Relaxed crystal structures

Sc5GeS5 (C2/m), relaxed in r2SCAN+rVV10:
{"group": "C2/m", "cell": {"a": 11.723, "b": 5.24, "c": 7.41, "beta": 108.36}, "sites": [["Sc", "2a", 0, 0, 0], ["Sc", "4i", 0.3344, 0, 0.6618], ["Sc", "4i", 0.3379, 0, 0.176], ["Ge", "2b", 0, 0.5, 0], ["S", "2d", 0, 0.5, 0.5], ["S", "4i", 0.1691, 0, 0.3338], ["S", "4i", 0.1712, 0, 0.8395]]}

TiGeSi (Cmcm), relaxed in r2SCAN+rVV10:
{"group": "Cmcm", "cell": {"a": 3.569, "b": 14.011, "c": 3.604}, "sites": [["Ti", "4c", 0, 0.1083, 0.25], ["Ge", "4c", 0, 0.4364, 0.25], ["Si", "4c", 0, 0.7499, 0.25]]}

BaMg2Ge2 (I4/mmm), relaxed in r2SCAN+rVV10:
{"group": "I4/mmm", "cell": {"a": 4.652, "c": 11.29}, "sites": [["Ba", "2a", 0, 0, 0], ["Mg", "4d", 0, 0.5, 0.25], ["Ge", "4e", 0, 0, 0.3841]]}

ScAl2Ge (I4/mmm), relaxed in r2SCAN+rVV10:
{"group": "I4/mmm", "cell": {"a": 3.87, "c": 9.195}, "sites": [["Sc", "2a", 0, 0, 0], ["Al", "4d", 0, 0.5, 0.25], ["Ge", "2b", 0, 0, 0.5]]}

SrNi2Ge (P63/mmc), relaxed in r2SCAN+rVV10:
{"group": "P6_3/mmc", "cell": {"a": 4.083, "c": 10.404}, "sites": [["Sr", "2c", "1/3", "2/3", 0.25], ["Ni", "4f", "1/3", "2/3", 0.5332], ["Ge", "2a", 0, 0, 0]]}

ScAl2Ge (P4/mmm), relaxed in r2SCAN+rVV10:
{"group": "P4/mmm", "cell": {"a": 3.98, "c": 4.335}, "sites": [["Sc", "1a", 0, 0, 0], ["Ge", "1c", 0.5, 0.5, 0], ["Al", "2e", 0, 0.5, 0.5]]}

ScAl3 (I4/mmm), relaxed in r2SCAN+rVV10:
{"group": "I4/mmm", "cell": {"a": 3.998, "c": 8.752}, "sites": [["Sc", "2a", 0, 0, 0], ["Al", "2b", 0, 0, 0.5], ["Al", "4d", 0, 0.5, 0.25]]}
